Relaxed structures from a DFT study of a free-standing (-111) film of 6 cation layers cut from monoclinic (P21/c) HfO2; bare, doped with 1 Al for Hf and 1 interstitial H per 44 Å² cell

They can include metastable forms, forms that only their symmetry keeps from distorting, and reference structures, such as a clean host or a free molecule. Many lattices were held, and may come from another functional. Learned potentials proposed many of the starting structures, and made any amorphous part.

A film (1 Al, 1 H, 23 Hf and 48 O atoms), relaxed in r2SCAN+rVV10:
73
Lattice="6.6928 0 0 3.2212 6.5086 0 0 0 32.6" pbc="T T F"
O 8.448 4.315 6.99
O 5.492 3.465 7.43
O 0.266 0.124 7.543
O 3.349 2.297 7.897
Hf 3.51 4.407 7.879
Hf 5.336 1.522 8.15
O 7.192 6.444 8.165
Hf 2.045 0.814 8.438
Hf 7.096 4.39 8.421
O 7.284 2.254 8.931
O 5.102 5.341 9.138
O 2.327 4.495 9.482
O 5.088 1.82 10.109
O 2.328 1.093 10.488
O 6.837 4.179 10.718
Hf 7.04 2.014 11.033
O 3.382 6.481 11.16
Hf 5.325 5.552 11.26
Hf 8.78 4.919 11.461
O 4.027 4.017 11.598
Hf 3.818 2 11.735
O 7.283 6.335 12.025
O 1.858 2.894 12.242
O 5.743 2.125 12.604
O 5.115 5.992 13.271
O 9.017 5.184 13.645
O 3.587 1.778 13.864
Hf 7.043 6.097 14.16
O 6.849 4.072 14.306
Hf 2.091 3.186 14.433
Hf 5.555 2.514 14.608
O 7.488 1.629 14.723
Hf 3.825 6.11 14.85
O 4.063 3.926 15.179
O 5.32 0.51 15.373
O 5.755 6.234 15.742
O 1.898 3.567 16.425
O 5.802 2.781 16.797
O 3.591 5.89 16.996
Hf 3.823 3.703 17.323
O 3.631 1.68 17.482
Hf 5.564 0.783 17.566
Hf 2.346 0.105 17.731
O 7.486 5.73 17.809
Hf 7.305 3.719 18.007
O 0.853 1.518 18.323
O 5.328 4.619 18.514
O 2.529 3.895 18.899
O 5.375 1.067 19.575
O 2.6 0.327 19.941
O 7.078 3.487 20.138
Hf 7.291 1.249 20.415
Hf 5.595 4.847 20.706
O 3.662 5.769 20.75
O 4.264 3.285 20.858
Hf 2.361 4.202 20.938
Hf 4.07 1.289 21.186
O 2.059 2.162 21.606
O 7.598 5.614 21.605
O 5.997 1.54 22.007
O 5.445 5.039 22.71
O 2.736 4.119 23.145
O 3.787 1.339 23.315
Al 2.155 2.295 23.435
Hf 7.309 5.234 23.784
O 1.121 0.862 23.93
Hf 5.831 1.702 23.976
O 7.304 3.218 24.034
Hf 4.176 5.35 24.205
O 8.898 6.259 24.639
O 4.712 3.211 25.027
O 5.939 5.481 25.176
H 5.353 3.656 25.61

A film (1 Al, 1 H, 23 Hf and 48 O atoms), relaxed in r2SCAN+rVV10:
73
Lattice="6.6928 0 0 3.2212 6.5086 0 0 0 32.5" pbc="T T F"
O 8.488 4.353 7
O 5.53 3.506 7.441
O 0.304 0.165 7.558
O 3.387 2.342 7.924
Hf 3.549 4.45 7.892
Hf 5.373 1.564 8.162
O 7.227 6.486 8.164
Hf 7.135 4.432 8.431
Hf 2.083 0.854 8.451
O 7.323 2.296 8.943
O 5.142 5.381 9.152
O 2.362 4.546 9.493
O 5.128 1.853 10.122
O 2.366 1.131 10.501
O 6.875 4.217 10.731
Hf 7.079 2.053 11.044
O 0.201 0.011 11.178
Hf 5.364 5.59 11.275
Hf 8.818 4.959 11.474
O 4.066 4.054 11.608
Hf 3.857 2.037 11.748
O 7.32 6.372 12.039
O 1.898 2.932 12.254
O 5.782 2.162 12.615
O 5.153 6.029 13.287
O 9.055 5.222 13.659
O 3.625 1.812 13.877
Hf 7.08 6.132 14.177
O 6.886 4.106 14.312
Hf 2.129 3.223 14.443
Hf 5.594 2.548 14.618
O 0.835 1.664 14.737
Hf 3.864 6.146 14.866
O 4.102 3.961 15.184
O 5.36 0.545 15.389
O 5.795 6.257 15.763
O 1.932 3.619 16.43
O 5.84 2.822 16.806
O 3.627 5.925 17.013
Hf 3.867 3.739 17.323
O 3.668 1.713 17.468
Hf 5.6 0.821 17.583
Hf 2.38 0.147 17.753
O 7.529 5.77 17.855
Hf 7.339 3.752 18.015
O 0.883 1.558 18.335
O 5.364 4.655 18.529
O 2.573 3.884 18.897
O 5.404 1.157 19.589
O 2.634 0.389 19.953
O 7.111 3.534 20.153
Hf 7.315 1.303 20.442
Hf 5.623 4.913 20.72
O 3.684 5.81 20.682
O 4.31 3.346 20.919
Hf 2.399 4.237 20.911
Hf 4.109 1.346 21.206
O 7.643 5.668 21.55
O 2.097 2.201 21.637
O 6.042 1.558 22.06
O 5.478 5.238 22.719
O 2.714 4.262 23.075
O 3.803 1.295 23.318
Al 2.172 2.312 23.469
Hf 7.455 5.33 23.646
O 7.329 3.336 23.914
Hf 5.842 1.852 24.044
O 1.175 0.971 24.184
Hf 4.184 5.282 24.236
O 8.933 6.311 24.642
O 4.693 3.394 24.777
O 6.095 5.658 25.25
H 2.899 0.081 25.5

A film (1 Al, 1 H, 23 Hf and 48 O atoms), relaxed in r2SCAN+rVV10:
73
Lattice="6.6928 0 0 3.2212 6.5086 0 0 0 32.8" pbc="T T F"
O 8.455 4.352 7
O 5.499 3.503 7.438
O 0.272 0.161 7.555
O 3.356 2.335 7.91
Hf 3.517 4.445 7.889
Hf 5.342 1.56 8.159
O 7.199 6.482 8.175
Hf 2.052 0.851 8.448
Hf 7.103 4.428 8.431
O 7.292 2.292 8.941
O 5.11 5.377 9.149
O 2.333 4.535 9.493
O 5.096 1.855 10.119
O 2.335 1.128 10.498
O 6.844 4.215 10.729
Hf 7.048 2.051 11.042
O 0.169 0.009 11.174
Hf 5.333 5.588 11.272
Hf 8.787 4.956 11.472
O 4.035 4.052 11.607
Hf 3.826 2.035 11.745
O 7.29 6.37 12.036
O 1.867 2.929 12.251
O 5.751 2.16 12.613
O 5.123 6.025 13.284
O 9.025 5.219 13.656
O 3.595 1.809 13.874
Hf 7.05 6.129 14.174
O 6.856 4.104 14.313
Hf 2.099 3.219 14.44
Hf 5.564 2.545 14.615
O 7.498 1.661 14.731
Hf 3.833 6.143 14.863
O 4.073 3.958 15.182
O 5.33 0.541 15.386
O 5.764 6.259 15.759
O 1.904 3.608 16.428
O 5.811 2.815 16.804
O 3.598 5.921 17.009
Hf 3.838 3.733 17.32
O 3.64 1.708 17.474
Hf 5.572 0.815 17.583
Hf 2.351 0.141 17.75
O 7.498 5.763 17.846
Hf 7.31 3.746 18.012
O 0.855 1.552 18.336
O 5.335 4.65 18.525
O 2.543 3.888 18.892
O 5.378 1.138 19.589
O 2.604 0.381 19.952
O 7.083 3.524 20.148
Hf 7.287 1.295 20.445
Hf 5.596 4.903 20.716
O 3.659 5.804 20.698
O 4.278 3.337 20.907
Hf 2.369 4.227 20.908
Hf 4.079 1.337 21.203
O 7.614 5.656 21.547
O 2.069 2.196 21.642
O 6.007 1.573 22.055
O 5.465 5.202 22.718
O 2.678 4.257 23.072
O 3.776 1.263 23.311
Al 2.148 2.265 23.482
Hf 7.433 5.311 23.651
Hf 5.807 1.82 24.044
O 7.331 3.303 23.993
O 1.134 0.905 24.105
Hf 4.15 5.276 24.214
O 8.902 6.29 24.653
O 4.661 3.358 24.797
O 6.058 5.545 25.265
H 6.124 4.743 25.8

A film (1 Al, 1 H, 23 Hf and 48 O atoms), relaxed in r2SCAN+rVV10:
73
Lattice="6.6928 0 0 3.2212 6.5086 0 0 0 32.2" pbc="T T F"
O 8.475 4.397 7.024
O 5.519 3.549 7.461
O 0.293 0.206 7.577
O 3.376 2.38 7.932
Hf 3.537 4.49 7.913
O 3.997 0.019 8.196
Hf 5.362 1.605 8.18
Hf 2.072 0.895 8.471
Hf 7.122 4.474 8.454
O 7.311 2.337 8.963
O 5.129 5.423 9.174
O 2.353 4.581 9.516
O 5.116 1.9 10.14
O 2.355 1.174 10.521
O 6.863 4.263 10.751
Hf 7.068 2.098 11.062
O 0.189 0.056 11.197
Hf 5.352 5.635 11.3
Hf 8.806 5.005 11.494
O 4.053 4.099 11.632
Hf 3.847 2.081 11.766
O 7.309 6.417 12.061
O 1.886 2.978 12.27
O 5.771 2.21 12.633
O 5.144 6.072 13.313
O 9.043 5.269 13.679
O 3.615 1.856 13.894
Hf 7.068 6.178 14.203
O 6.875 4.154 14.344
Hf 2.12 3.268 14.449
Hf 5.586 2.585 14.636
O 7.517 1.71 14.739
Hf 3.849 6.199 14.89
O 4.098 4.008 15.189
O 5.348 0.589 15.412
O 5.782 6.326 15.797
O 1.931 3.637 16.438
O 5.831 2.855 16.831
O 3.615 5.962 17.026
Hf 3.856 3.793 17.311
O 3.675 1.759 17.525
Hf 5.593 0.85 17.642
Hf 2.384 0.195 17.79
O 7.515 5.794 17.869
Hf 7.332 3.777 18.022
O 0.88 1.573 18.368
O 5.343 4.701 18.553
O 2.574 3.911 18.9
O 5.39 1.128 19.642
H 4.393 2.887 19.933
O 2.699 0.495 20.088
O 7.061 3.537 20.112
Hf 0.667 1.324 20.492
Hf 5.661 5.005 20.726
O 3.721 5.786 20.652
O 4.289 3.154 20.86
Hf 2.321 4.256 20.915
Al 4.364 1.012 21.197
O 7.591 5.654 21.441
O 1.931 2.378 21.719
O 6.011 1.463 22.033
O 5.393 5.096 22.705
O 3.822 1.012 23.047
O 2.622 4.465 23.029
Hf 2.419 2.436 23.672
Hf 7.273 5.385 23.776
Hf 5.796 1.77 23.98
O 1.095 0.927 24.119
O 7.211 3.336 24.103
Hf 4.155 5.374 24.275
O 4.202 3.104 24.6
O 8.845 6.357 24.739
O 5.908 5.522 25.176

A film (1 Al, 1 H, 23 Hf and 48 O atoms), relaxed in r2SCAN+rVV10:
73
Lattice="6.6928 0 0 3.2212 6.5086 0 0 0 32.1" pbc="T T F"
O 8.467 4.354 6.984
O 5.511 3.505 7.424
O 0.285 0.163 7.538
O 3.368 2.336 7.891
Hf 3.529 4.447 7.873
Hf 5.355 1.561 8.143
O 7.211 6.484 8.159
Hf 2.064 0.852 8.433
Hf 7.114 4.43 8.416
O 7.304 2.294 8.925
O 5.121 5.38 9.134
O 2.346 4.535 9.477
O 5.108 1.858 10.103
O 2.347 1.132 10.482
O 6.855 4.219 10.713
Hf 7.06 2.054 11.025
O 0.18 0.012 11.155
Hf 5.344 5.592 11.259
Hf 8.798 4.96 11.455
O 4.046 4.056 11.594
Hf 3.838 2.038 11.728
O 7.301 6.373 12.02
O 1.878 2.934 12.234
O 5.763 2.163 12.597
O 5.133 6.035 13.271
O 9.035 5.225 13.638
O 3.606 1.814 13.856
Hf 7.061 6.135 14.159
O 6.867 4.11 14.298
Hf 2.113 3.226 14.417
Hf 5.575 2.547 14.599
O 7.511 1.67 14.721
Hf 3.837 6.152 14.849
O 4.088 3.966 15.158
O 5.34 0.548 15.367
O 5.774 6.267 15.75
O 1.925 3.624 16.404
O 5.822 2.83 16.795
O 3.604 5.929 16.988
Hf 3.853 3.75 17.296
O 3.66 1.718 17.427
Hf 5.581 0.821 17.595
Hf 2.369 0.176 17.726
O 7.506 5.767 17.85
Hf 7.321 3.747 17.973
O 0.868 1.551 18.314
O 5.333 4.691 18.508
O 2.573 3.85 18.877
O 5.378 1.123 19.584
O 2.681 0.503 20.031
O 7.041 3.522 20.063
Hf 7.325 1.313 20.434
Hf 5.657 5.011 20.628
O 3.704 5.773 20.592
Hf 2.297 4.245 20.859
O 4.265 3.169 21.031
Al 4.325 1.035 21.09
O 7.57 5.653 21.369
O 1.885 2.363 21.676
O 5.974 1.454 21.986
H 4.489 3.316 21.966
O 5.369 5.056 22.638
O 3.786 0.982 22.995
O 2.572 4.451 22.991
Hf 2.371 2.404 23.617
Hf 7.248 5.361 23.708
Hf 5.77 1.722 23.938
O 1.064 0.891 24.063
O 7.174 3.303 24.061
Hf 4.132 5.347 24.221
O 4.183 3.084 24.507
O 8.816 6.323 24.702
O 5.883 5.495 25.116

A film (1 Al, 1 H, 23 Hf and 48 O atoms), relaxed in r2SCAN+rVV10:
73
Lattice="6.6928 0 0 3.2212 6.5086 0 0 0 32.1" pbc="T T F"
O 8.502 4.361 6.978
O 5.542 3.518 7.42
O 0.316 0.187 7.538
O 3.4 2.368 7.936
Hf 3.562 4.47 7.87
Hf 5.386 1.579 8.149
O 7.232 6.504 8.124
Hf 2.094 0.874 8.439
Hf 7.147 4.451 8.406
O 7.335 2.314 8.938
O 5.153 5.398 9.13
O 2.366 4.597 9.464
O 5.143 1.84 10.112
O 2.382 1.131 10.492
O 6.89 4.235 10.71
Hf 7.085 2.063 11.044
O 0.218 0.025 11.201
Hf 5.379 5.599 11.25
O 4.07 4.061 11.539
Hf 8.833 4.96 11.45
Hf 3.876 2.055 11.737
O 7.337 6.379 12.044
O 1.912 2.946 12.234
O 5.783 2.215 12.603
O 5.171 5.948 13.281
O 9.086 5.188 13.646
O 3.641 1.836 13.867
Hf 7.095 6.118 14.15
O 6.902 4.116 14.356
Hf 2.14 3.202 14.451
O 0.838 1.635 14.628
Hf 5.588 2.562 14.651
Hf 3.869 6.13 14.827
O 4.134 3.951 15.345
O 5.342 0.518 15.374
O 5.789 6.377 15.732
O 1.956 3.623 16.416
O 6.033 2.636 16.709
O 3.583 5.863 16.989
Al 3.603 3.973 17.247
Hf 5.64 0.797 17.537
O 3.674 1.878 17.588
Hf 2.317 0.005 17.705
O 7.469 5.759 17.792
Hf 7.301 3.696 17.927
O 0.906 1.469 18.32
O 5.262 4.528 18.343
H 3.501 2.151 18.506
O 2.574 3.881 18.802
O 5.412 1.077 19.549
O 2.614 0.323 19.883
O 7.086 3.424 20.064
Hf 0.639 1.236 20.406
Hf 5.58 4.8 20.638
O 3.669 5.738 20.587
Hf 2.358 4.187 20.814
O 4.277 3.235 20.879
Hf 4.115 1.189 21.126
O 7.542 5.55 21.41
O 2.134 2.139 21.628
O 6.049 1.468 22.026
O 5.384 5.122 22.632
O 2.576 4.372 22.975
O 3.866 0.946 23.208
Hf 2.415 2.404 23.686
Hf 7.288 5.309 23.705
Hf 5.824 1.683 23.993
O 1.112 0.882 24.133
O 7.21 3.264 24.061
Hf 4.175 5.296 24.224
O 4.194 3.081 24.585
O 8.89 6.247 24.699
O 5.92 5.42 25.122

A film (1 Al, 1 H, 23 Hf and 48 O atoms), relaxed in r2SCAN+rVV10:
73
Lattice="6.6928 0 0 3.2212 6.5086 0 0 0 32.2" pbc="T T F"
O 8.465 4.352 7.023
O 5.504 3.516 7.47
O 0.273 0.2 7.572
Hf 3.514 4.477 7.936
O 3.36 2.386 8.028
O 3.954 0.005 8.092
Hf 5.343 1.581 8.179
Hf 7.11 4.469 8.448
Hf 2.053 0.868 8.466
O 7.297 2.32 8.986
O 5.118 5.41 9.169
O 2.305 4.65 9.512
O 5.104 1.781 10.154
O 2.355 1.111 10.526
O 6.849 4.257 10.76
Hf 7.05 2.056 11.058
O 0.177 0.038 11.261
Hf 5.333 5.585 11.319
O 4.023 4.038 11.521
Hf 8.77 4.989 11.541
Hf 3.819 2.035 11.746
O 7.318 6.381 12.238
O 1.842 2.92 12.275
O 5.732 2.297 12.624
O 5.141 6.039 13.305
O 2.519 5.048 13.603
O 3.544 1.768 13.893
Al 6.786 6.382 14.128
Hf 2.13 3.216 14.443
O 6.853 4.285 14.465
Hf 5.499 2.422 14.611
O 7.433 1.665 14.693
Hf 3.792 6.106 14.81
O 5.227 0.435 15.238
O 4.09 3.886 15.221
H 6.683 4.558 15.383
O 5.771 6.278 15.695
O 1.885 3.54 16.436
O 5.812 2.741 16.784
O 3.58 5.864 16.958
Hf 3.82 3.667 17.324
Hf 5.551 0.732 17.534
O 3.638 1.646 17.46
Hf 2.339 0.078 17.681
O 7.479 5.684 17.813
Hf 7.298 3.654 18.03
O 0.845 1.478 18.299
O 5.323 4.588 18.507
O 2.524 3.802 18.9
O 5.384 1.088 19.542
O 2.573 0.351 19.916
O 7.053 3.416 20.147
Hf 0.617 1.237 20.419
O 3.627 5.737 20.593
Hf 5.562 4.842 20.702
Hf 2.324 4.2 20.914
O 4.269 3.267 20.978
Hf 4.085 1.228 21.12
O 7.507 5.572 21.446
O 2.104 2.151 21.673
O 6.033 1.43 22.044
O 5.33 5.234 22.686
O 2.552 4.405 23.031
O 3.84 0.982 23.224
Hf 2.388 2.421 23.724
Hf 7.25 5.356 23.745
Hf 5.789 1.716 24.006
O 7.157 3.301 24.006
O 1.083 0.936 24.253
Hf 4.143 5.337 24.287
O 4.168 3.11 24.619
O 8.853 6.284 24.734
O 5.898 5.435 25.177

A film (1 Al, 1 H, 23 Hf and 48 O atoms), relaxed in r2SCAN+rVV10:
73
Lattice="6.6928 0 0 3.2212 6.5086 0 0 0 32.1" pbc="T T F"
O 8.475 4.369 6.979
O 5.521 3.518 7.422
O 0.292 0.181 7.536
O 3.377 2.352 7.887
Hf 3.538 4.463 7.867
Hf 5.364 1.577 8.148
O 7.221 6.5 8.164
Hf 2.072 0.872 8.43
Hf 7.125 4.445 8.411
O 7.312 2.31 8.929
O 5.128 5.396 9.124
O 2.356 4.552 9.471
O 5.117 1.875 10.108
O 2.355 1.147 10.48
O 6.866 4.233 10.708
Hf 7.066 2.069 11.033
O 0.187 0.028 11.163
Hf 5.355 5.606 11.239
Hf 8.811 4.964 11.451
O 4.055 4.071 11.574
Hf 3.841 2.062 11.734
O 7.318 6.391 12.004
O 1.885 2.947 12.238
O 5.768 2.199 12.612
O 5.152 6.022 13.25
O 9.047 5.225 13.644
O 3.612 1.826 13.855
Hf 7.072 6.158 14.121
O 6.888 4.127 14.324
Hf 2.117 3.226 14.469
Hf 5.597 2.572 14.617
O 7.511 1.661 14.704
Hf 3.857 6.147 14.826
O 4.096 3.951 15.19
O 5.338 0.562 15.366
O 5.793 6.266 15.714
O 1.902 3.551 16.453
H 7.698 5.26 16.776
O 5.92 2.876 16.909
O 3.588 5.932 16.931
Hf 3.884 3.714 17.338
O 3.714 1.646 17.446
Hf 5.649 0.889 17.536
Hf 2.326 0.095 17.704
O 7.52 5.538 17.692
Al 7.583 3.437 18.021
O 0.911 1.544 18.252
O 5.16 4.77 18.545
O 2.537 3.773 18.845
O 5.412 1.027 19.522
O 2.611 0.396 19.871
O 7.05 3.442 19.91
Hf 0.634 1.28 20.4
Hf 5.596 4.835 20.606
O 3.648 5.785 20.614
Hf 2.339 4.239 20.828
O 4.277 3.28 20.895
Hf 4.095 1.261 21.088
O 7.517 5.568 21.385
O 2.097 2.204 21.621
O 6.043 1.527 21.993
O 5.365 5.193 22.632
O 2.556 4.419 22.976
O 3.849 1.001 23.16
Hf 2.399 2.452 23.68
Hf 7.256 5.361 23.695
Hf 5.802 1.739 23.967
O 7.188 3.316 24.04
O 1.093 0.939 24.132
Hf 4.159 5.353 24.21
O 4.18 3.122 24.573
O 8.862 6.312 24.674
O 5.902 5.474 25.121

A film (1 Al, 1 H, 23 Hf and 48 O atoms), relaxed in r2SCAN+rVV10:
73
Lattice="6.6928 0 0 3.2212 6.5086 0 0 0 32.1" pbc="T T F"
O 8.493 4.378 6.981
O 5.531 3.541 7.429
O 0.299 0.228 7.537
Hf 3.541 4.505 7.898
O 3.979 0.034 8.039
O 3.387 2.418 7.996
Hf 5.369 1.608 8.143
Hf 2.083 0.898 8.423
Hf 7.139 4.497 8.402
O 7.324 2.352 8.948
O 5.153 5.435 9.123
O 2.322 4.687 9.468
O 5.134 1.795 10.118
O 2.384 1.136 10.479
O 6.872 4.271 10.756
Hf 7.076 2.075 11.017
O 0.208 0.062 11.225
Hf 5.358 5.624 11.27
O 4.058 4.056 11.465
Hf 8.811 5.011 11.504
Hf 3.852 2.047 11.723
O 1.881 2.925 12.228
O 7.352 6.399 12.193
O 5.761 2.327 12.6
H 6.664 4.102 13.254
O 5.18 6.032 13.266
O 2.563 5.051 13.555
O 3.566 1.764 13.867
O 6.872 4.251 14.191
Al 6.817 6.352 14.154
Hf 2.152 3.214 14.404
Hf 5.503 2.409 14.621
O 7.447 1.665 14.664
Hf 3.824 6.105 14.777
O 5.236 0.416 15.202
O 4.104 3.889 15.181
O 5.777 6.275 15.665
O 1.875 3.593 16.367
O 5.814 2.737 16.739
O 3.583 5.875 16.92
Hf 3.822 3.685 17.281
O 3.64 1.661 17.388
Hf 5.557 0.738 17.506
Hf 2.343 0.095 17.637
O 7.484 5.712 17.818
Hf 7.293 3.682 17.956
O 0.849 1.498 18.247
O 5.324 4.599 18.451
O 2.522 3.802 18.842
O 5.385 1.135 19.497
O 2.574 0.378 19.869
O 7.055 3.446 20.088
Hf 7.314 1.269 20.368
O 3.624 5.763 20.517
Hf 5.564 4.867 20.647
O 4.269 3.298 20.933
Hf 2.324 4.23 20.855
Hf 4.084 1.258 21.072
O 7.509 5.602 21.393
O 2.104 2.181 21.621
O 6.036 1.453 21.994
O 5.327 5.275 22.627
O 2.552 4.438 22.972
O 3.84 1.015 23.174
Hf 2.388 2.455 23.671
Hf 7.25 5.388 23.689
O 7.156 3.334 23.945
Hf 5.79 1.748 23.954
O 1.084 0.971 24.207
Hf 4.143 5.37 24.23
O 4.168 3.145 24.564
O 8.854 6.314 24.678
O 5.898 5.465 25.119

A film (1 Al, 1 H, 23 Hf and 48 O atoms), relaxed in r2SCAN+rVV10:
73
Lattice="6.6928 0 0 3.2212 6.5086 0 0 0 32.1" pbc="T T F"
O 8.45 4.373 7.005
O 5.488 3.538 7.442
O 0.266 0.198 7.554
Hf 3.507 4.487 7.9
O 3.348 2.384 7.96
O 3.955 0.01 8.122
Hf 5.331 1.595 8.157
Hf 2.044 0.881 8.45
Hf 7.093 4.47 8.431
O 7.284 2.328 8.943
O 5.103 5.415 9.16
O 2.312 4.623 9.495
O 5.093 1.845 10.121
O 2.328 1.148 10.502
O 6.834 4.247 10.728
Hf 7.043 2.08 11.035
O 0.175 0.045 11.231
Hf 5.329 5.611 11.292
Hf 8.777 4.994 11.487
O 4.018 4.074 11.587
Hf 3.816 2.053 11.745
O 7.278 6.392 12.065
O 1.857 2.963 12.24
O 5.734 2.231 12.593
O 5.144 5.973 13.327
O 9.012 5.242 13.682
O 3.577 1.806 13.868
Hf 7.018 6.132 14.236
Hf 2.106 3.24 14.417
O 6.864 4.121 14.384
Hf 5.573 2.552 14.588
O 7.491 1.663 14.658
Hf 3.849 6.161 14.891
O 4.097 3.935 15.149
O 5.312 0.594 15.377
O 5.742 6.331 15.901
H 3.301 1.363 16.43
O 1.93 3.499 16.404
O 5.796 2.785 16.844
O 3.402 5.738 16.877
O 3.59 1.604 17.339
Hf 3.885 3.801 17.298
Hf 5.674 0.725 17.527
Al 2.546 0.07 17.893
Hf 7.341 3.734 17.941
O 7.515 5.746 17.88
O 0.961 1.302 18.19
O 5.334 4.786 18.438
O 2.587 3.743 18.851
O 5.429 1.237 19.474
O 2.671 0.42 19.815
O 7.089 3.459 20.033
Hf 0.696 1.285 20.307
O 3.67 5.794 20.501
Hf 5.617 4.902 20.62
Hf 2.379 4.256 20.843
O 4.331 3.34 20.937
Hf 4.15 1.296 21.058
O 7.56 5.621 21.365
O 2.16 2.202 21.59
O 6.101 1.47 21.965
O 5.378 5.338 22.599
O 2.607 4.464 22.949
O 3.898 1.045 23.153
Hf 2.443 2.481 23.647
Hf 7.303 5.42 23.665
Hf 5.851 1.776 23.92
O 7.208 3.365 23.901
O 1.141 1.007 24.203
Hf 4.198 5.401 24.205
O 4.223 3.177 24.533
O 8.912 6.341 24.648
O 5.954 5.488 25.095
